Relaxed structures from a DFT study of a free-standing (001) film of 6 cation layers cut from monoclinic (P21/c) Hf0.5Zr0.5O2; Hf and Zr in alternate planes, with 2 NH3 taken up on each face per 27 Å² cell

They can include metastable forms, forms that only their symmetry keeps from distorting, and reference structures, such as a clean host or a free molecule. Many lattices were held, and may come from another functional. Learned potentials proposed many of the starting structures, and made any amorphous part.

A film (12 H, 6 Hf, 4 N, 24 O and 6 Zr atoms), relaxed in r2SCAN+rVV10:
52
Lattice="5.1087 0 0 0 5.2076 0 0 0 32.9" pbc="T T F"
H 2.686 1.516 7.015
H 2.114 5.186 7.051
N 2.13 0.86 7.55
H 4.361 3.981 7.618
H 1.163 1.185 7.654
H 3.155 3.068 8.254
N 3.841 3.784 8.466
O 4.642 1.184 8.858
H 0.562 5.161 9.181
O 1.188 4.432 9.46
Hf 3.059 0.248 9.713
Zr 0.037 2.739 10.096
O 1.876 1.839 10.291
O 3.594 3.969 11.103
O 4.089 1.274 11.365
O 0.773 3.392 12.074
Hf 2.53 2.402 12.303
Zr 4.762 4.977 12.735
O 1.407 0.819 12.956
O 3.165 3.857 13.711
O 3.667 1.344 13.929
O 0.365 4.392 14.677
Hf 2.124 0.215 14.904
Zr 4.331 2.81 15.333
O 0.977 1.77 15.578
O 2.746 3.944 16.31
O 3.249 1.25 16.524
O 5.05 3.411 17.284
Hf 1.7 2.386 17.509
Zr 3.908 4.985 17.937
O 0.552 0.827 18.186
O 2.328 3.861 18.906
O 2.83 1.348 19.123
O 4.621 4.398 19.903
Hf 1.273 0.221 20.106
Zr 3.504 2.796 20.541
O 0.142 1.787 20.787
O 1.906 3.919 21.471
O 2.399 1.224 21.732
O 4.159 3.357 22.567
Hf 0.884 2.456 22.737
Zr 2.959 4.947 23.144
O 4.85 0.803 23.406
H 0.358 0.065 23.678
O 1.376 4.016 23.986
N 2.175 1.456 24.366
H 2.883 2.15 24.577
H 1.65 1.28 25.217
H 4.886 4.031 25.205
N 3.92 4.349 25.336
H 3.941 0.023 25.835
H 3.386 3.686 25.885

A film (12 H, 6 Hf, 4 N, 24 O and 6 Zr atoms), relaxed in r2SCAN+rVV10:
52
Lattice="5.1087 0 0 0 5.2076 0 0 0 32.8" pbc="T T F"
H 2.691 1.524 6.984
H 2.123 5.193 7.023
N 2.138 0.868 7.521
H 1.171 1.191 7.628
H 4.374 3.995 7.589
H 3.171 3.078 8.225
N 3.854 3.797 8.437
O 4.654 1.197 8.826
H 0.573 5.177 9.158
O 1.199 4.449 9.44
Hf 3.072 0.26 9.683
Zr 0.051 2.751 10.067
O 1.892 1.855 10.259
O 3.609 3.981 11.073
O 4.104 1.285 11.333
O 0.785 3.398 12.049
Hf 2.546 2.414 12.273
Zr 4.779 4.989 12.703
O 1.426 0.825 12.92
O 3.181 3.869 13.68
O 3.685 1.357 13.894
O 0.377 4.41 14.65
Hf 2.142 0.225 14.87
Zr 4.35 2.821 15.3
O 0.999 1.788 15.536
O 2.763 3.955 16.278
O 3.269 1.259 16.484
O 5.061 3.407 17.258
Hf 1.718 2.392 17.471
Zr 3.929 4.999 17.897
O 0.583 0.817 18.132
O 2.346 3.868 18.873
O 2.852 1.357 19.078
O 4.636 4.419 19.869
Hf 1.3 0.215 20.066
Zr 3.513 2.817 20.497
O 0.174 1.803 20.723
O 1.942 3.945 21.457
O 2.438 1.242 21.669
O 4.199 3.369 22.512
Hf 0.874 2.367 22.682
Zr 3.126 5.023 23.061
O 4.876 0.797 23.306
H 0.712 4.76 23.772
O 1.347 4.015 23.997
N 2.214 1.471 24.316
H 2.932 2.147 24.555
H 1.671 1.275 25.149
H 4.736 3.863 25.302
N 3.843 4.355 25.312
H 3.985 0.04 25.77
H 3.133 3.837 25.816

A film (12 H, 6 Hf, 4 N, 24 O and 6 Zr atoms), relaxed in r2SCAN+rVV10:
52
Lattice="5.1087 0 0 0 5.2076 0 0 0 32.8" pbc="T T F"
H 2.955 1.347 6.977
H 2.074 5.161 7.035
N 2.229 0.85 7.481
H 1.346 1.358 7.47
H 4.346 3.943 7.58
H 3.103 3.064 8.207
N 3.818 3.75 8.425
O 4.695 1.157 8.751
H 0.24 0.424 8.976
O 1.192 4.413 9.442
Hf 2.954 0.181 9.693
Zr 0.093 2.839 10.058
O 1.866 1.812 10.256
O 3.594 3.954 11.07
O 4.092 1.254 11.287
O 0.784 3.39 12.037
Hf 2.557 2.388 12.252
Zr 4.77 4.992 12.681
O 1.425 0.81 12.902
O 3.18 3.856 13.662
O 3.685 1.346 13.87
O 0.373 4.407 14.634
Hf 2.138 0.213 14.851
Zr 4.35 2.815 15.278
O 0.998 1.781 15.514
O 2.762 3.946 16.257
O 3.267 1.251 16.464
O 5.063 3.406 17.232
Hf 1.718 2.389 17.45
Zr 3.925 4.988 17.878
O 0.574 0.823 18.12
O 2.346 3.862 18.848
O 2.849 1.35 19.062
O 4.636 4.405 19.846
Hf 1.29 0.223 20.044
Zr 3.521 2.799 20.479
O 0.163 1.794 20.72
O 1.923 3.923 21.41
O 2.417 1.227 21.669
O 4.176 3.357 22.506
Hf 0.901 2.459 22.674
Zr 2.977 4.949 23.08
O 4.869 0.803 23.338
H 0.377 0.065 23.612
O 1.394 4.018 23.923
N 2.192 1.459 24.303
H 2.9 2.153 24.513
H 4.9 4.03 25.145
H 1.667 1.281 25.153
N 3.935 4.355 25.273
H 3.961 0.031 25.769
H 3.395 3.698 25.823
